Relaxed structures from a DFT study of interstitial H near the interface of orthorhombic Hf0.5Zr0.5O2(100) on amorphous SiO2

They can include metastable forms and reference structures, such as a clean host or a free molecule. Learned potentials proposed many of the starting structures, and made any amorphous part.

A periodic cell (HHf25O174Si37Zr25, charge +1), relaxed in r2SCAN:
262
Lattice="11.3069 0 0 0.0483 11.343 0 0 0 25.8547" pbc="T T T"
O 9.68 7.986 0.014
O 11.195 10.252 0.046
O 2.86 6.001 0.139
O 6.727 1.061 0.162
O 4.942 7.642 0.218
O 7.259 8.834 0.239
O 9.304 1.883 0.292
O 0.346 6.782 0.292
O 4.858 4.102 0.401
O 2.454 10.925 0.398
Hf 1.084 4.979 0.95
Zr 2.413 1.844 0.955
Zr 9.105 4.123 0.951
Hf 3.563 9.303 1.074
Zr 11.293 8.59 1.205
Zr 4.634 5.833 1.284
Zr 6.832 10.684 1.275
Hf 10.461 0.605 1.441
Hf 5.903 2.773 1.364
Hf 8.218 7.396 1.4
O 8.797 10.736 1.74
O 4.245 1.587 1.772
O 10.912 3.691 1.826
O 6.585 6.188 1.853
O 1.868 8.439 1.875
O 7.684 3.317 2.432
O 2.022 3.411 2.439
O 5.312 10.083 2.403
O 0.938 1.088 2.46
O 8.889 5.609 2.583
O 9.899 7.925 2.566
O 6.479 1.02 2.748
O 3.194 5.584 2.652
O 4.166 7.911 2.661
O 11.036 10.232 2.694
O 0.691 6.137 2.923
O 5.282 4.028 3.003
O 7.476 8.683 2.959
O 3.011 10.715 3.038
O 9.786 1.617 3.111
Zr 4.594 0.508 3.624
Zr 0.258 2.853 3.62
Zr 2.425 7.331 3.622
Zr 7.056 5.115 3.653
Zr 9.268 9.698 3.728
Hf 7.946 1.816 4.023
Hf 3.426 4.082 4.019
Hf 10.302 6.303 4.018
Hf 5.649 8.592 3.966
Hf 1.257 10.885 3.988
O 3.493 1.99 4.456
O 10.331 4.243 4.515
O 5.822 6.534 4.47
O 1.241 8.794 4.499
O 8.092 11.104 4.53
O 0.509 1.286 5.037
O 5.069 10.341 5.039
O 7.295 3.56 5.066
O 2.755 5.817 5.124
O 9.572 8.095 5.065
O 1.678 3.56 5.237
O 8.469 5.834 5.226
O 6.183 1.3 5.343
O 3.943 8.087 5.268
O 10.715 10.386 5.28
O 4.685 4.255 5.718
O 0.186 6.523 5.72
O 6.966 8.814 5.68
O 2.477 11.084 5.724
O 9.168 2.019 5.763
Zr 2.312 1.806 6.293
Zr 9.11 4.088 6.304
Zr 4.58 6.349 6.287
Zr 0.08 8.634 6.276
Zr 6.858 10.895 6.296
Hf 10.37 0.639 6.615
Hf 8.129 7.432 6.598
Hf 3.658 9.685 6.62
Hf 5.862 2.885 6.668
Hf 1.367 5.139 6.662
O 6.436 6.238 7.114
O 1.934 8.561 7.134
O 4.144 1.743 7.195
O 10.954 3.979 7.17
O 8.685 10.841 7.184
O 0.829 1.137 7.609
O 7.629 3.441 7.731
O 3.15 5.663 7.703
O 9.897 7.964 7.658
O 5.413 10.241 7.678
O 11.044 10.224 7.837
O 8.789 5.699 7.856
O 4.288 7.988 7.877
O 6.535 1.166 7.994
O 1.998 3.401 7.951
O 7.522 8.571 8.344
O 9.77 1.762 8.436
O 5.243 3.968 8.431
O 0.756 6.273 8.352
O 3.071 10.825 8.383
Zr 6.949 5.235 8.922
Zr 2.511 7.44 8.885
Zr 9.228 9.752 8.897
Zr 4.751 0.648 8.977
Zr 0.179 2.901 8.961
Hf 1.223 10.847 9.147
Hf 10.214 6.443 9.193
Hf 5.711 8.718 9.302
Hf 7.936 1.945 9.357
Hf 3.429 4.059 9.354
O 5.702 6.625 9.698
O 1.222 8.785 9.661
O 10.315 4.378 9.836
O 3.536 1.988 9.997
O 8.294 11.292 9.992
O 0.634 1.231 10.124
O 2.736 5.842 10.275
O 9.616 8.179 10.265
O 5.149 10.47 10.291
O 7.305 3.72 10.425
O 8.418 6.005 10.423
O 10.726 10.4 10.38
O 6.193 1.47 10.647
O 1.606 3.564 10.648
O 3.897 8.219 10.562
O 11.33 6.578 11.033
O 7.029 8.963 10.973
O 4.669 4.316 11.067
O 2.271 10.86 11.121
O 9.169 2.227 11.161
Zr 2.187 1.576 11.522
Zr 9.046 4.303 11.506
Zr 4.476 6.419 11.466
Zr 0.166 8.692 11.455
Hf 10.005 0.437 11.675
Zr 6.768 10.982 11.698
Hf 1.243 5.287 11.864
Hf 8.265 7.59 11.864
Hf 5.907 3.056 12.117
O 6.416 6.418 12.175
O 1.855 8.278 12.326
Hf 3.402 9.544 12.267
O 10.868 4.024 12.537
O 0.274 1.505 12.628
O 8.498 11.109 12.623
O 3.019 5.826 12.853
O 9.926 8.22 12.941
O 3.495 1.008 12.967
O 8.797 5.836 13.023
O 11.027 10.375 12.974
O 5.196 10.403 13.108
O 6.111 1.286 13.164
O 7.45 3.833 13.237
O 4.637 7.772 13.199
O 1.89 3.299 13.294
Si 0.278 2.895 13.422
O 4.536 3.432 13.597
Si 6.128 7.277 13.591
O 7.325 8.317 13.585
Si 4.811 0.52 13.793
O 0.807 5.892 13.797
Si 10.4 9.328 14.038
Si 7.808 5.173 14.149
O 2.76 9.911 14.162
Si 2.291 6.138 14.336
Si 3.163 3.523 14.4
O 6.498 6.051 14.639
O 11.009 2.69 14.877
O 0.352 8.792 14.896
Si 1.954 8.953 15.144
O 2.889 4.898 15.199
O 2.574 7.461 15.203
O 9.296 9.674 15.208
O 4.765 0.682 15.423
O 2.842 2.352 15.486
O 8.686 4.959 15.495
O 0.314 0.278 15.974
Si 11.013 1.772 16.193
Si 4.094 1.84 16.368
O 9.531 7.324 16.441
O 5.031 3.174 16.534
O 9.471 1.544 16.612
Si 9.169 8.877 16.593
Si 9.398 5.72 16.729
O 1.922 9.592 16.684
O 10.797 4.981 17.07
Si 0.737 10.56 17.119
O 0.511 2.588 17.33
O 7.475 3.098 17.309
O 7.832 9.15 17.466
O 10.579 9.545 17.467
Si 6.012 3.606 17.742
O 3.664 1.399 17.876
Si 8.649 2.168 17.858
Si 11.064 3.776 18.14
O 6.081 5.184 18.14
O 8.626 5.587 18.123
H 10.772 9.115 18.337
O 0.944 11.336 18.507
O 8.002 0.95 18.689
O 9.701 3.074 18.709
Si 7.058 8.913 18.932
O 5.545 2.771 19.043
Si 7.319 5.808 19.016
O 5.444 9.051 19.179
Si 4.247 1.857 19.341
O 7.319 7.385 19.319
O 0.645 4.282 19.359
O 1.238 6.868 19.645
O 0.478 9.316 19.89
O 7.782 9.966 19.922
O 10.068 11.235 19.933
Si 8.431 0.079 19.975
Si 0.318 10.935 19.958
O 4.727 0.541 20.124
O 3.273 2.655 20.379
O 7.451 5.043 20.42
Si 1.146 5.411 20.37
O 3.027 8.735 20.369
Si 1.499 8.212 20.514
Si 4.642 8.781 20.598
O 2.626 5.102 20.896
O 0.965 0.314 21.181
O 5.064 4.341 21.218
O 8.069 0.886 21.294
O 5.144 7.431 21.337
Si 3.546 3.9 21.425
Si 4.691 0.16 21.704
Si 6.568 4.602 21.702
O 0.17 5.532 21.656
O 5.017 9.923 21.681
O 0.964 7.989 22.023
O 3.264 0.448 22.342
O 7.217 3.243 22.261
Si 7.263 1.65 22.444
O 5.782 1.014 22.527
Si 1.696 0.621 22.591
O 6.494 5.775 22.817
Si 0.418 6.654 22.813
Si 5.449 7.017 22.887
O 3.319 3.67 23.014
O 1.36 2.106 23.133
O 4.084 6.663 23.651
O 10.374 6.782 23.675
O 6.154 8.225 23.729
O 1.266 10.885 23.699
O 8.101 1.393 23.801
O 1.611 6.28 23.808
Si 2.465 2.842 24.125
Si 2.822 6.961 24.662
O 3.276 1.722 24.942
O 2.672 8.49 25.156
Si 5.873 8.674 25.244
Si 7.925 1.901 25.301
Si 10.18 6.447 25.271
Si 1.149 11.083 25.287
O 1.842 3.585 25.474
O 10.676 4.802 25.519
O 7.428 3.404 25.644
O 5.205 10.101 25.63
O 0.587 1.212 25.782
O 8.628 5.9 25.813

A periodic cell (HHf25O174Si37Zr25, net moment 1 μB), relaxed in r2SCAN:
262
Lattice="11.3069 0 0 0.0483 11.343 0 0 0 25.8547" pbc="T T T"
O 9.684 7.979 0.023
O 11.205 10.224 0.048
O 2.866 5.987 0.126
O 6.735 1.047 0.153
O 4.946 7.626 0.214
O 7.261 8.83 0.231
O 9.312 1.877 0.29
O 0.361 6.784 0.276
O 4.862 4.097 0.385
O 2.459 10.919 0.41
Zr 2.404 1.834 0.966
Zr 9.105 4.123 0.955
Hf 1.089 4.982 0.971
Hf 3.57 9.311 1.111
Zr 11.297 8.573 1.227
Zr 4.635 5.819 1.294
Zr 6.836 10.677 1.288
Hf 10.459 0.593 1.448
Hf 5.899 2.768 1.361
Hf 8.213 7.391 1.404
O 8.799 10.731 1.733
O 4.24 1.58 1.761
O 10.913 3.686 1.818
O 6.587 6.179 1.846
O 1.876 8.426 1.871
O 7.68 3.308 2.424
O 2.017 3.399 2.43
O 5.31 10.071 2.407
O 0.94 1.075 2.455
O 3.17 5.571 2.635
O 8.888 5.602 2.571
O 9.891 7.916 2.571
O 6.471 1.013 2.738
O 4.168 7.893 2.664
O 11.033 10.224 2.696
O 0.679 6.134 2.9
O 7.471 8.682 2.946
O 5.274 4.033 2.98
O 3.012 10.696 3.027
O 9.784 1.611 3.102
Zr 4.596 0.501 3.636
Zr 0.253 2.845 3.627
Zr 2.429 7.323 3.639
Zr 7.057 5.107 3.658
Zr 9.269 9.687 3.745
Hf 7.942 1.807 4.027
Hf 3.422 4.075 4.02
Hf 10.298 6.295 4.024
Hf 5.652 8.581 3.979
Hf 1.257 10.873 3.998
O 3.489 1.984 4.439
O 10.327 4.234 4.498
O 5.823 6.522 4.458
O 1.238 8.785 4.487
O 8.084 11.094 4.515
O 0.504 1.277 5.033
O 5.065 10.332 5.038
O 7.288 3.551 5.057
O 2.754 5.806 5.113
O 9.567 8.085 5.064
O 1.676 3.551 5.223
O 8.47 5.822 5.212
O 6.177 1.29 5.328
O 3.943 8.074 5.265
O 10.718 10.374 5.279
O 9.165 2.006 5.745
O 4.681 4.241 5.701
O 0.194 6.516 5.697
O 6.967 8.803 5.668
O 2.482 11.078 5.71
Zr 2.306 1.802 6.302
Zr 9.106 4.077 6.312
Zr 4.581 6.336 6.303
Zr 0.072 8.622 6.293
Zr 6.853 10.889 6.305
Hf 10.364 0.633 6.628
Hf 8.121 7.414 6.611
Hf 3.654 9.676 6.629
Hf 5.85 2.874 6.677
Hf 1.364 5.13 6.667
O 10.958 3.966 7.142
O 6.436 6.218 7.103
O 1.931 8.557 7.118
O 4.138 1.718 7.178
O 8.685 10.823 7.163
O 0.836 1.119 7.608
O 7.627 3.428 7.723
O 3.144 5.657 7.691
O 9.891 7.95 7.652
O 5.412 10.225 7.676
O 8.801 5.681 7.837
O 11.038 10.217 7.838
O 1.993 3.396 7.939
O 4.28 7.976 7.868
O 6.528 1.154 7.976
O 0.747 6.288 8.324
O 7.512 8.556 8.326
O 9.759 1.76 8.401
O 5.217 3.947 8.405
O 3.066 10.811 8.374
Zr 6.974 5.199 8.941
Zr 2.502 7.431 8.889
Zr 9.215 9.733 8.901
Zr 4.757 0.627 8.986
Zr 0.162 2.909 8.973
Hf 10.211 6.411 9.215
Hf 1.22 10.851 9.151
Hf 5.707 8.687 9.31
Hf 7.934 1.932 9.368
Hf 3.427 4.04 9.358
O 5.685 6.602 9.691
O 1.231 8.798 9.651
O 10.348 4.385 9.813
O 3.525 1.963 9.974
O 8.266 11.264 9.951
O 0.606 1.227 10.139
O 2.719 5.825 10.258
O 9.622 8.169 10.26
O 5.125 10.441 10.294
O 7.194 3.69 10.421
O 8.376 6.021 10.411
O 10.717 10.395 10.374
O 6.185 1.425 10.643
O 3.878 8.201 10.55
O 1.618 3.543 10.653
O 7.032 8.952 10.943
O 0.065 6.607 11.007
O 9.184 2.198 11.101
O 4.633 4.298 11.076
O 2.273 10.867 11.12
Zr 2.188 1.58 11.522
Zr 8.972 4.273 11.542
Zr 4.465 6.397 11.453
Zr 0.169 8.698 11.451
Hf 10.038 0.446 11.67
Zr 6.773 10.958 11.694
Hf 1.215 5.273 11.856
Hf 8.274 7.576 11.86
Hf 5.934 3.067 12.12
O 6.393 6.413 12.183
O 1.852 8.298 12.337
Hf 3.409 9.537 12.266
O 10.87 4.019 12.528
O 8.506 11.13 12.594
O 0.282 1.507 12.652
O 2.994 5.835 12.84
O 9.931 8.231 12.924
O 3.504 1.042 12.968
O 11.026 10.383 12.976
O 8.769 5.899 13.059
O 5.189 10.422 13.108
O 6.128 1.296 13.165
O 4.617 7.794 13.177
O 1.897 3.31 13.295
O 7.426 3.875 13.303
Si 0.284 2.911 13.424
O 7.292 8.371 13.531
O 4.551 3.457 13.618
Si 6.112 7.313 13.573
Si 4.82 0.543 13.784
O 0.786 5.901 13.791
Si 10.388 9.334 14.034
Si 7.794 5.23 14.179
O 2.767 9.925 14.164
Si 2.272 6.155 14.322
Si 3.169 3.549 14.394
O 6.489 6.127 14.663
O 11.037 2.727 14.893
O 0.349 8.804 14.885
Si 1.949 8.972 15.142
O 2.876 4.922 15.194
O 2.563 7.474 15.194
O 9.283 9.657 15.198
O 4.773 0.707 15.421
O 2.851 2.386 15.498
O 8.668 5.016 15.534
O 0.343 0.301 15.967
Si 11.048 1.784 16.187
Si 4.105 1.863 16.361
O 5.05 3.193 16.547
O 9.583 7.361 16.492
O 9.5 1.57 16.608
Si 9.419 5.771 16.746
Si 9.285 8.944 16.652
O 1.896 9.598 16.685
O 10.809 4.995 17.074
Si 0.638 10.508 17.09
O 0.531 2.597 17.345
O 7.494 3.106 17.327
O 7.883 9.17 17.486
O 10.584 9.611 17.479
Si 6.033 3.625 17.746
O 3.687 1.421 17.879
Si 8.677 2.178 17.852
Si 11.073 3.788 18.131
O 6.11 5.203 18.142
O 8.667 5.608 18.159
O 0.95 11.315 18.489
O 8.047 0.943 18.678
O 9.721 3.077 18.722
Si 7.105 8.929 18.919
Si 7.346 5.827 19.023
O 5.561 2.803 19.059
H 11.282 8.97 19.068
O 5.48 9.078 19.173
Si 4.267 1.879 19.337
O 7.327 7.401 19.345
O 0.651 4.299 19.36
O 1.296 6.881 19.653
O 0.462 9.28 19.877
O 7.801 9.976 19.95
Si 0.321 11.014 19.924
Si 8.432 0.093 19.984
O 10.08 11.251 20.022
O 4.749 0.567 20.131
O 3.283 2.665 20.384
O 7.456 5.054 20.427
Si 1.16 5.409 20.374
O 3.054 8.804 20.376
Si 1.592 8.178 20.556
Si 4.696 8.819 20.592
O 2.633 5.106 20.913
O 1.043 0.202 21.183
O 5.07 4.348 21.249
O 8.053 0.927 21.28
O 5.133 7.454 21.335
Si 3.554 3.899 21.443
O 0.171 5.58 21.641
Si 4.723 0.187 21.709
Si 6.579 4.624 21.712
O 5.073 9.953 21.678
O 0.981 8.026 22.029
O 7.237 3.275 22.285
O 3.296 0.437 22.357
O 5.792 1.056 22.541
Si 7.277 1.681 22.455
Si 1.73 0.589 22.612
O 6.508 5.809 22.811
Si 0.424 6.674 22.826
Si 5.45 7.038 22.889
O 3.3 3.663 23.022
O 1.36 2.079 23.109
O 4.086 6.663 23.639
O 10.38 6.8 23.675
O 6.14 8.251 23.727
O 1.286 10.857 23.71
O 8.122 1.398 23.798
O 1.63 6.296 23.789
Si 2.448 2.826 24.132
Si 2.837 6.967 24.671
O 3.258 1.701 24.933
O 2.686 8.494 25.153
Si 7.934 1.894 25.306
Si 10.183 6.447 25.279
Si 5.867 8.674 25.255
Si 1.156 11.062 25.301
O 1.827 3.574 25.471
O 10.68 4.807 25.518
O 7.431 3.396 25.638
O 5.199 10.098 25.644
O 0.583 1.192 25.774
O 8.628 5.897 25.802

A periodic cell (HHf25O174Si37Zr25, charge -1), relaxed in r2SCAN:
262
Lattice="11.3069 0 0 0.0483 11.343 0 0 0 25.8547" pbc="T T T"
O 9.697 7.988 0.009
O 2.862 6.013 0.07
O 11.227 10.246 0.103
O 6.736 1.083 0.163
O 0.37 6.791 0.249
O 4.984 7.663 0.232
O 7.289 8.857 0.249
O 9.311 1.897 0.31
O 4.866 4.115 0.4
O 2.492 10.955 0.443
Zr 2.428 1.862 0.947
Zr 9.114 4.139 0.936
Hf 1.096 4.984 0.902
Hf 3.592 9.308 1.055
Zr 11.302 8.563 1.222
Zr 4.628 5.854 1.251
Zr 6.836 10.704 1.264
Hf 10.47 0.602 1.442
Hf 5.912 2.784 1.356
Hf 8.223 7.396 1.384
O 8.798 10.745 1.745
O 4.254 1.605 1.79
O 10.92 3.717 1.821
O 6.587 6.181 1.838
O 1.888 8.46 1.868
O 7.686 3.33 2.427
O 2.025 3.421 2.434
O 5.318 10.1 2.397
O 0.934 1.094 2.476
O 3.184 5.596 2.618
O 8.892 5.615 2.574
O 9.886 7.93 2.563
O 6.489 1.031 2.743
O 4.177 7.916 2.652
O 11.032 10.231 2.71
O 0.684 6.186 2.905
O 5.281 4.032 3.007
O 7.474 8.676 2.959
O 9.788 1.631 3.111
O 3.018 10.729 3.077
Zr 4.598 0.526 3.627
Zr 0.259 2.861 3.609
Zr 7.051 5.124 3.641
Zr 2.428 7.347 3.609
Zr 9.26 9.703 3.726
Hf 7.949 1.826 4.015
Hf 3.424 4.093 4.001
Hf 10.3 6.31 4.011
Hf 5.65 8.603 3.959
Hf 1.253 10.896 3.992
O 3.487 2.004 4.457
O 10.329 4.251 4.508
O 5.817 6.541 4.462
O 1.239 8.798 4.496
O 8.087 11.113 4.524
O 0.5 1.297 5.042
O 5.068 10.348 5.035
O 7.291 3.567 5.059
O 2.753 5.824 5.103
O 9.57 8.097 5.058
O 1.672 3.571 5.224
O 8.464 5.838 5.215
O 6.174 1.308 5.332
O 3.938 8.095 5.256
O 10.709 10.39 5.282
O 4.676 4.261 5.712
O 0.183 6.525 5.712
O 6.966 8.82 5.669
O 2.464 11.093 5.736
O 9.161 2.024 5.761
Zr 2.302 1.818 6.29
Zr 9.104 4.092 6.299
Zr 4.572 6.356 6.279
Zr 0.073 8.639 6.275
Zr 6.851 10.903 6.292
Hf 10.365 0.643 6.617
Hf 8.121 7.433 6.591
Hf 3.65 9.69 6.614
Hf 5.853 2.891 6.662
Hf 1.363 5.143 6.654
O 6.428 6.234 7.101
O 1.928 8.563 7.127
O 4.136 1.742 7.184
O 10.949 3.979 7.16
O 8.679 10.839 7.171
O 0.825 1.138 7.607
O 9.89 7.96 7.642
O 7.621 3.442 7.722
O 3.142 5.668 7.69
O 5.405 10.242 7.662
O 8.778 5.697 7.843
O 11.035 10.226 7.833
O 1.993 3.402 7.937
O 4.28 7.989 7.86
O 6.529 1.169 7.98
O 0.748 6.271 8.343
O 7.51 8.567 8.324
O 9.762 1.759 8.428
O 5.232 3.96 8.422
O 3.064 10.817 8.385
Zr 6.939 5.229 8.92
Zr 2.504 7.446 8.886
Zr 9.213 9.749 8.893
Zr 4.747 0.652 8.972
Zr 0.176 2.896 8.961
Hf 10.207 6.433 9.185
Hf 1.216 10.834 9.152
Hf 5.697 8.716 9.293
Hf 7.93 1.94 9.36
Hf 3.419 4.051 9.357
O 1.194 8.775 9.646
O 5.689 6.618 9.68
O 10.297 4.365 9.818
O 3.523 1.979 9.989
O 8.272 11.286 9.965
O 0.63 1.223 10.114
O 9.6 8.167 10.234
O 2.719 5.837 10.261
O 5.154 10.474 10.259
O 7.295 3.715 10.418
O 8.405 5.989 10.408
O 10.706 10.397 10.369
O 3.888 8.217 10.54
O 6.181 1.468 10.64
O 1.598 3.558 10.633
O 7.019 8.96 10.94
O 11.299 6.555 11.024
O 4.653 4.308 11.054
O 2.248 10.841 11.133
O 9.159 2.218 11.152
Zr 2.177 1.561 11.53
Zr 9.039 4.293 11.511
Zr 4.443 6.418 11.457
Zr 0.13 8.681 11.461
Hf 10 0.425 11.683
Zr 6.737 10.972 11.694
Hf 8.232 7.571 11.843
Hf 1.226 5.281 11.868
Hf 5.898 3.056 12.126
O 6.377 6.391 12.156
O 1.833 8.22 12.274
Hf 3.344 9.517 12.333
O 10.87 4 12.512
O 0.277 1.493 12.606
O 8.463 11.129 12.597
O 3.002 5.821 12.85
O 9.877 8.204 12.879
O 3.474 0.989 12.974
O 8.772 5.821 13.013
O 10.969 10.341 12.952
O 5.169 10.389 13.101
O 6.079 1.276 13.155
O 7.444 3.822 13.234
O 4.609 7.762 13.189
O 1.897 3.281 13.282
Si 0.278 2.879 13.424
O 7.279 8.31 13.525
O 4.533 3.439 13.584
Si 6.101 7.255 13.575
Si 4.791 0.502 13.804
O 0.791 5.859 13.786
Si 10.317 9.295 14.033
Si 7.805 5.16 14.168
O 2.678 9.865 14.173
Si 2.267 6.135 14.344
Si 3.165 3.516 14.403
O 6.479 6.04 14.62
O 0.289 8.701 14.8
O 11.013 2.675 14.859
O 9.157 9.602 15.108
O 2.887 4.896 15.19
O 2.524 7.46 15.203
Si 1.845 8.944 15.204
O 4.744 0.635 15.427
O 2.885 2.351 15.487
O 8.664 4.947 15.509
O 0.337 0.254 15.886
Si 11.098 1.74 16.196
Si 4.102 1.8 16.399
O 9.423 7.346 16.411
O 9.549 1.588 16.615
O 5.112 3.075 16.57
Si 9.156 8.944 16.617
Si 9.393 5.763 16.731
O 1.753 9.565 16.702
O 10.821 5.061 17.018
O 0.607 2.691 17.225
Si 0.496 10.505 17.156
O 10.411 9.656 17.337
O 7.734 9.161 17.422
O 7.519 2.933 17.48
Si 6.061 3.485 17.823
O 3.637 1.373 17.893
Si 8.818 2.115 17.951
Si 11.156 3.847 18.071
O 8.629 5.543 18.12
O 6.102 5.076 18.162
O 0.608 0.19 18.365
O 9.816 3.158 18.686
O 8.391 0.827 18.792
Si 7 8.901 18.884
Si 7.325 5.783 19.006
O 5.515 2.681 19.111
O 5.376 8.974 19.156
O 0.761 4.391 19.26
O 7.286 7.36 19.25
Si 4.181 1.807 19.383
O 1.281 6.969 19.601
O 0.84 9.572 19.631
O 7.588 9.976 19.925
Si 0.251 11.202 19.968
Si 8.627 11.211 20.082
O 4.598 0.481 20.174
H 11.052 1.292 20.151
Si 1.215 5.519 20.298
O 10.051 10.556 20.291
O 3.231 2.659 20.4
O 7.447 5.055 20.436
Si 1.484 8.38 20.413
O 3.094 8.601 20.563
Si 4.683 8.726 20.628
O 2.69 5.163 20.85
O 1.327 11.339 21.233
O 8.2 0.817 21.325
O 5.081 4.271 21.282
O 5.292 7.393 21.349
Si 3.528 3.921 21.411
O 0.233 5.593 21.597
Si 4.738 0.105 21.747
Si 6.597 4.558 21.713
O 5.101 9.877 21.702
O 0.775 8.133 21.886
O 7.297 3.206 22.23
Si 7.36 1.607 22.405
O 5.882 0.979 22.48
O 3.421 0.423 22.581
Si 1.812 0.486 22.62
Si 0.394 6.782 22.699
O 6.527 5.7 22.871
Si 5.528 6.982 22.893
O 3.234 3.716 23.002
O 1.407 1.976 23.166
O 10.375 6.788 23.637
O 1.62 6.476 23.701
O 4.143 6.686 23.661
O 8.146 1.391 23.814
O 6.242 8.18 23.754
O 1.343 10.798 23.777
Si 2.458 2.817 24.101
Si 2.844 7.007 24.605
O 3.338 1.799 24.994
Si 10.193 6.461 25.224
O 2.74 8.521 25.169
Si 5.915 8.679 25.235
Si 7.942 1.914 25.293
Si 1.182 11.068 25.325
O 1.804 3.579 25.448
O 10.678 4.814 25.502
O 7.441 3.417 25.641
O 5.244 10.11 25.613
O 0.603 1.201 25.802
O 8.637 5.913 25.794
